Relaxed structures: amorphous Si62Mg38 oxynitride with 7% N

A learned potential made each cell by melting and quenching, and set its density. DFT then relaxed only the atoms.

A cell of the glass (Mg12N4O46Si20), relaxed in r2SCAN:
82
Lattice="10.2164 0 0 0 10.2164 0 0 0 10.2164" pbc="T T T"
Mg 10.053 0.621 0.148
Mg 10.02 7.839 0.054
O 4.563 0.373 0.213
O 6.597 3.292 0.356
Mg 5.569 6.396 0.558
Si 3.378 1.343 0.755
O 6.234 8.616 0.9
O 8.563 1.475 1.095
O 0.73 9.376 1.1
O 3.865 5.559 1.16
O 3.816 2.783 1.365
Si 7.72 2.802 1.417
Mg 7.758 9.887 1.414
Mg 1.906 6.273 1.486
O 10.072 6.389 1.538
O 8.82 3.973 1.605
O 7.389 6.224 1.783
O 2.662 0.576 2.017
Si 3.67 4.26 2.097
Si 8.829 5.531 2.108
Si 1.637 9.555 2.384
O 6.782 2.426 2.699
O 2.17 4.487 2.699
O 2.454 8.167 2.82
Mg 6.748 7.706 2.976
O 4.936 4.387 3.204
O 7.566 9.447 3.436
O 4.942 7.644 3.545
O 9.245 5.146 3.735
O 0.736 9.913 3.665
Si 5.872 3.151 3.811
Mg 0.843 3.91 4.055
Si 3.522 8.018 4.129
O 7.187 6.376 4.484
O 1.296 2.014 4.647
O 4.807 2.244 4.571
O 6.98 3.836 4.833
Si 0.371 0.694 4.901
O 3.203 6.524 4.875
O 8.994 0.84 5.007
Mg 5.164 5.859 4.968
Si 7.721 9.965 5.025
Mg 3.201 1.273 5.111
Si 8.263 4.887 5.101
N 3.343 9.252 5.316
O 6.401 0.472 5.686
O 9.54 3.768 5.738
O 1.622 4.792 5.897
Si 7.32 7.194 5.954
N 8.043 8.685 6.118
Si 2.329 6.245 6.242
O 1.322 7.525 6.237
O 0.956 10.186 6.271
O 4.717 4.498 6.415
O 5.74 7.29 6.357
Si 2.049 9 6.433
Mg 5.554 2.246 6.45
N 8.18 5.819 6.551
Mg 5.359 9.221 6.586
Si 0.498 3.99 6.853
O 3.563 1.567 7.077
O 1.168 2.687 7.555
N 3.195 6.274 7.73
Si 4.259 4.905 7.887
O 6.467 2.787 7.986
O 0.126 5.045 7.998
O 2.576 8.909 7.994
Si 8.857 5.731 8.103
Si 2.665 2.331 8.177
Mg 8.001 8.903 8.254
O 6.019 9.382 8.506
O 3.384 3.714 8.605
O 8.895 7.171 8.766
Si 2.867 7.538 8.881
O 5.509 5.143 8.993
Si 6.67 3.89 9.062
O 8.066 4.691 9.056
O 2.347 1.567 9.662
O 4.247 7.891 9.747
O 1.716 7.191 9.926
Si 5.284 9.196 9.923
O 8.811 9.48 9.913

A cell of the glass (Mg12N4O46Si20), relaxed in r2SCAN:
82
Lattice="10.2164 0 0 0 10.2164 0 0 0 10.2164" pbc="T T T"
O 1.181 5.505 0.015
O 7.781 7.283 0.029
Mg 7.953 3.161 0.292
O 3.452 2.738 0.377
O 1.631 0.793 0.579
Mg 5.754 5.271 0.762
O 9.751 3.454 0.984
O 2.059 7.848 1.081
Si 0.49 4.716 1.271
O 6.607 9.285 1.276
Si 6.913 0.639 1.44
Mg 0.052 1.633 1.488
O 3.921 5.287 1.457
Si 7.212 7.804 1.49
Si 3.313 3.837 1.587
O 6.421 3.582 1.683
Mg 1.911 9.552 1.802
O 6.008 6.826 1.873
O 8.425 0.98 1.971
O 1.746 3.889 2.094
O 10.07 5.848 2.173
O 8.477 7.952 2.491
N 5.824 1.126 2.755
O 4.055 3.21 2.931
Si 5.72 2.87 2.964
Mg 4.288 6.535 3.022
O 3.208 0.313 3.078
O 0.684 0.539 3.139
Si 9.237 6.719 3.312
Si 4.721 0.219 3.785
Mg 9.033 0.8 3.939
O 8.139 5.756 3.878
O 4.894 8.809 4.012
O 2.641 5.841 4.115
Si 1.961 0.699 4.164
Mg 2.353 3.848 4.193
O 6.166 3.34 4.442
N 0.165 7.357 4.378
O 9.171 2.635 4.472
O 5.353 6.48 4.764
O 2.169 2.086 4.911
Si 1.274 6.245 4.907
Mg 6.803 5.163 4.992
O 0.676 4.656 5.125
O 2.028 9.743 5.249
O 4.684 0.827 5.28
Si 5.222 7.934 5.404
Si 9.655 3.635 5.592
O 8.835 9.802 5.574
Mg 0.418 8.832 5.815
Mg 5.96 2.1 5.961
O 6.536 8.607 6.09
O 8.425 4.518 6.275
O 1.673 6.888 6.399
O 4.069 7.978 6.59
Mg 2.855 0.652 6.746
Si 7.688 9.558 6.68
O 10.18 2.845 6.888
O 7.114 0.877 7.201
O 6.36 5.443 7.165
O 5.072 3.093 7.294
O 3.74 5.428 7.27
Si 3.043 6.891 7.283
O 0.958 0.413 7.454
Si 7.927 5.186 7.7
Si 5.057 4.632 7.784
O 8.622 6.657 7.823
Si 0.303 1.758 7.997
N 8.151 9.235 8.333
O 3.541 1.074 8.687
Si 7.768 0.67 8.792
O 2.584 7.281 8.776
O 9.169 1.507 8.941
O 1.354 2.557 8.967
O 7.967 4.332 9.009
Si 8.746 7.756 9.024
Mg 5.069 2.344 9.216
O 5.191 4.451 9.36
O 0.08 7.828 9.49
Si 2.465 1.668 9.733
N 6.781 1.319 10.034
Si 1.492 7.12 10.005

A cell of the glass (Mg12N2O47Si19), relaxed in r2SCAN:
80
Lattice="10.124 0 0 0 10.124 0 0 0 10.124" pbc="T T T"
Si 9.411 1.751 0.023
Mg 0.895 3.889 0.029
Si 5.028 4.178 0.467
O 0.865 1.918 0.647
O 9.401 7.669 0.724
Mg 7.44 6.971 0.875
Si 4.302 0.259 1.05
O 8.527 0.966 1.06
O 3.82 8.906 1.243
Mg 7.818 3.786 1.312
O 3.812 4.929 1.288
O 5.922 3.312 1.493
O 3.122 1.285 1.598
O 1.126 4.726 1.719
O 7.163 8.58 1.842
Mg 8.954 9.339 1.794
Si 1.571 1.327 2.011
O 5.495 0.498 2.211
O 8.224 5.626 2.238
Si 2.57 5.2 2.285
Mg 0.093 6.467 2.28
O 0.75 10.113 2.453
O 2.268 6.704 2.674
Si 6.226 9.297 2.898
Mg 3.407 8.225 3.018
Mg 6.333 2.089 3.106
O 1.404 2.267 3.328
O 7.793 3.37 3.302
O 9.74 8.047 3.284
O 2.925 4.336 3.713
Si 7.675 4.938 3.659
O 5.297 8.256 3.65
O 7.244 0.084 3.891
Si 0.561 9.187 3.874
O 6.241 5.529 4.128
O 2.025 8.86 4.36
Si 1.946 3.231 4.487
O 5.294 2.581 4.708
Mg 4.767 4.444 4.731
O 8.707 5.246 4.891
O 9.709 9.997 4.916
O 4.228 0.166 5.218
Mg 6.035 7.263 5.225
Si 8.117 9.797 5.235
O 0.756 3.921 5.325
Si 4.349 1.651 5.627
O 2.871 2.512 5.615
O 7.664 8.332 5.723
Si 9.484 4.396 6.011
O 4.257 7.564 6.047
Mg 2.952 9.126 6.037
O 7.796 0.771 6.377
O 3.971 4.902 6.436
O 8.727 3.191 6.762
Si 3.79 6.395 7.015
O 9.822 5.593 7.119
O 6.633 6.001 7.125
O 2.16 6.627 7.139
O 1.625 10.021 7.157
O 4.608 1.819 7.25
Mg 8.168 7.307 7.324
Si 8.246 1.811 7.519
Mg 3.316 3.47 7.622
Si 1.124 5.701 7.934
O 9.657 8.442 8.092
Si 0.471 9.93 8.198
O 1.638 4.239 8.357
N 9.524 1.143 8.51
O 6.938 2.05 8.47
O 4.465 6.534 8.5
Si 6.084 6.293 8.626
Si 5.312 1.967 8.754
O 7.148 7.418 9.102
N 4.513 3.347 9.255
O 0.822 6.462 9.338
Si 0.17 7.935 9.564
O 4.928 0.706 9.73
O 0.999 9.338 9.691
O 9.1 3.357 10.061
O 6.161 5.354 10.061

A cell of the glass (Mg12N4O46Si20), relaxed in r2SCAN:
82
Lattice="10.2164 0 0 0 10.2164 0 0 0 10.2164" pbc="T T T"
O 2.744 6.133 0.081
Si 1.301 6.967 0.123
O 8.28 9.961 0.105
N 2.219 3.507 0.22
Mg 7.429 3.289 0.503
O 4.883 4.654 0.548
O 0.019 5.942 0.45
O 2.204 0.919 0.603
Si 8.6 6.508 0.786
Mg 3.827 7.919 0.786
O 9.31 2.658 0.91
O 1.681 8.085 1.176
N 7.519 5.336 1.267
Si 2.4 2.321 1.426
Si 8.415 9.391 1.629
Mg 5.529 0.315 1.691
Si 5.858 5.474 1.69
O 5.354 7.024 1.723
O 8.952 7.852 1.662
O 6.211 2.195 1.842
Mg 1.639 9.818 2.03
O 3.852 9.427 2.11
O 9.679 0.178 2.159
Si 9.789 1.861 2.214
O 3.718 2.427 2.384
O 7.032 9.414 2.438
O 1.146 2.168 2.501
Si 5.211 2.998 2.863
N 5.501 4.606 3.091
O 8.977 2.324 3.531
Mg 6.097 7.708 3.505
Si 3.696 9.367 3.754
O 4.938 0.197 4.085
O 2.172 9.871 4.074
O 0.016 4.572 4.222
O 5.466 2.55 4.515
O 7.246 6.314 4.502
N 4.225 7.963 4.48
Si 9.465 3.225 4.769
O 2.119 6.211 4.827
Mg 6.525 4.467 4.878
Si 5.617 1.092 5.233
Si 0.667 5.659 5.246
O 9.84 6.902 5.312
O 7.171 0.784 5.514
Si 3.219 7.198 5.541
O 0.408 2.443 5.649
Si 8.225 6.968 5.581
O 7.674 8.494 5.618
O 8.228 3.573 5.737
Mg 1.171 10.051 5.9
Si 8.011 9.89 6.37
O 9.54 10.19 6.44
O 2.287 8.218 6.496
O 4.848 1.014 6.677
O 5.563 4.244 6.655
O 0.902 4.826 6.659
O 4.08 6.419 6.675
Si 1.01 3.221 6.961
O 8.077 6.274 7.019
Mg 4.257 2.844 7.082
O 2.414 2.553 7.307
Si 4.916 5.403 7.567
Mg 8.32 3.038 7.672
O 7.176 9.814 7.839
O 1.729 10.139 7.922
Si 2.215 8.617 8.12
Mg 4.984 9.769 8.124
O 0.101 2.871 8.277
O 3.852 4.519 8.471
Si 7.623 5.976 8.524
O 5.988 6.136 8.516
O 1.147 7.599 8.842
O 8.193 4.515 8.936
O 3.649 8.549 8.882
Mg 1.698 1.542 8.994
O 7.417 1.966 9.044
Si 7.203 0.4 9.312
O 8.202 7.104 9.523
O 5.706 0.107 9.874
Mg 0.065 3.965 9.998
Si 3.416 4.639 10.074

A cell of the glass (Mg12N4O46Si20), relaxed in r2SCAN:
82
Lattice="10.2164 0 0 0 10.2164 0 0 0 10.2164" pbc="T T T"
O 3.233 3.777 0.067
O 5.676 9.835 0.126
N 6.927 2.127 0.406
O 6.785 6.986 0.352
Si 9.944 0.287 0.631
O 0.437 9.013 0.581
O 3.698 6.914 0.695
Si 10.095 7.523 0.821
O 8.337 10.08 0.782
O 1.17 6.479 1.093
Mg 5.448 8.077 1.251
Si 3.638 3.621 1.635
O 5.286 3.81 1.694
Mg 6.793 5.4 1.74
O 0.356 1.162 1.764
Si 2.64 6.527 1.939
Si 6.573 2.757 1.992
O 9.156 7.501 2.152
O 2.888 4.943 2.299
O 3.242 2.264 2.436
O 7.655 3.81 2.565
O 5.781 6.573 2.752
O 6.285 1.656 3.084
O 2.662 7.557 3.095
O 5.345 8.984 3.102
Mg 4.688 0.643 3.152
Mg 1.375 1.862 3.152
Si 9.093 7.987 3.719
Si 6 7.677 3.877
O 9.471 9.556 3.933
O 7.581 7.82 4.274
Mg 8.064 3.143 4.381
O 10.089 6.983 4.512
Mg 3.497 8.328 4.61
O 3.579 0.127 4.673
N 10.002 2.02 4.762
Si 9.656 0.377 5.204
O 8.705 4.821 5.241
O 5.164 7.368 5.228
O 2.31 2.207 5.454
N 1.141 4.615 5.55
Si 10.051 5.673 5.486
Si 0.861 2.957 5.801
O 6.576 3.433 5.875
Si 3.309 1.046 5.956
O 0.674 9.884 6.008
O 8.249 0.365 6.088
O 2.459 7.796 6.214
O 4.646 1.719 6.636
Mg 2.575 5.712 6.584
Si 5.273 3.226 6.759
O 4.103 4.331 6.836
Mg 7.874 4.518 6.916
Si 1.726 9.04 6.948
O 9.926 6.322 7.02
Mg 5.879 7.225 7.055
O 2.839 0.072 7.197
O 6.033 9.195 7.199
Si 7.537 9.783 7.32
O 0.561 2.584 7.372
O 8.494 8.513 7.601
O 7.326 6.085 7.918
Si 9.706 7.544 8.064
O 0.811 8.461 8.147
O 8.4 3.036 8.3
O 5.832 3.376 8.394
O 4.82 6.506 8.548
Mg 4.66 9.846 8.5
O 7.378 0.567 8.599
O 2.429 5.949 8.693
Si 9.986 2.555 8.781
Mg 4.218 4.609 8.813
O 3.307 8.636 9.002
Si 3.486 7.104 9.24
O 10.014 1.043 9.374
Si 7.168 3.226 9.375
Si 7.682 6.249 9.493
N 9.308 6.888 9.621
O 0.164 3.65 9.822
Mg 1.509 4.86 10.047
O 7.449 4.678 10.082
Si 7.059 0.452 10.208

A cell of the glass (Mg12N4O46Si20), relaxed in r2SCAN:
82
Lattice="10.2164 0 0 0 10.2164 0 0 0 10.2164" pbc="T T T"
O 9.962 6.966 0.093
Si 3.051 9.82 0.116
O 4.635 9.458 0.26
O 2.218 8.414 0.406
Si 6.196 2.452 0.468
O 2.757 3.509 0.529
N 2.297 0.876 0.9
O 6.173 7.485 0.922
O 4.822 1.961 1.164
Mg 6.418 5.565 1.238
O 8.737 4.702 1.287
Si 3.237 2.243 1.436
O 10.053 2.197 1.543
Si 9.576 6.102 1.494
O 7.391 2.399 1.588
Si 8.792 3.098 1.931
O 0.692 5.748 2.315
O 8.689 7.161 2.327
Mg 0.973 0.679 2.502
O 0.167 9.181 2.886
O 3.019 2.576 2.969
O 6.312 5.805 3.149
Mg 6.396 7.897 3.123
O 8.82 3.239 3.544
Si 9.384 8.145 3.525
Si 0.943 5.712 3.929
O 4.923 8.748 4.028
O 2.549 5.948 4.054
Mg 4.411 2.833 4.249
O 8.054 8.746 4.232
O 0.593 1.555 4.34
O 2.591 10.114 4.376
Si 9.968 2.961 4.648
O 0.732 4.237 4.562
N 10.088 6.899 4.647
Si 6.34 5.27 4.674
O 4.974 1.136 4.809
Si 4.237 9.953 4.758
O 6.105 3.676 4.884
Si 1.387 0.471 5.32
O 5.001 6.15 5.332
Si 3.414 5.843 5.409
N 7.459 5.905 5.707
O 3.508 4.188 5.801
O 0.403 9.578 5.898
O 9.259 2.736 6.048
Si 8.964 6.426 6.024
Mg 8.58 9.557 6.003
Mg 7.241 2.49 6.286
O 2.767 6.869 6.444
Mg 0.848 7.647 6.513
O 4.002 9.715 6.481
O 2.08 1.311 6.556
O 8.852 7.842 6.936
O 10 5.624 6.973
O 7.503 0.57 7.136
Mg 6.066 6.572 7.144
Si 3.423 0.801 7.317
Si 4.038 3.758 7.307
O 4.338 2.149 7.476
O 5.371 4.631 7.638
Mg 9.596 3.864 7.654
Mg 3.344 8.202 7.743
O 7.689 3.494 7.969
O 2.832 4.187 8.22
O 1.352 7.913 8.347
O 5.047 7.698 8.54
Si 6.691 4.491 8.73
O 7.264 6.024 8.738
O 3.015 10.192 8.673
Si 7.669 0.436 8.768
Mg 8.527 7.513 8.856
O 9.19 0.581 9.22
O 0.577 3.498 9.215
O 7.161 9.065 9.251
O 6.574 1.367 9.527
Si 1.973 4.246 9.574
Si 1.353 7.3 9.805
Si 5.723 8.386 9.875
Mg 0.38 1.644 9.986
O 1.955 5.822 9.959
N 6.077 4.047 10.198
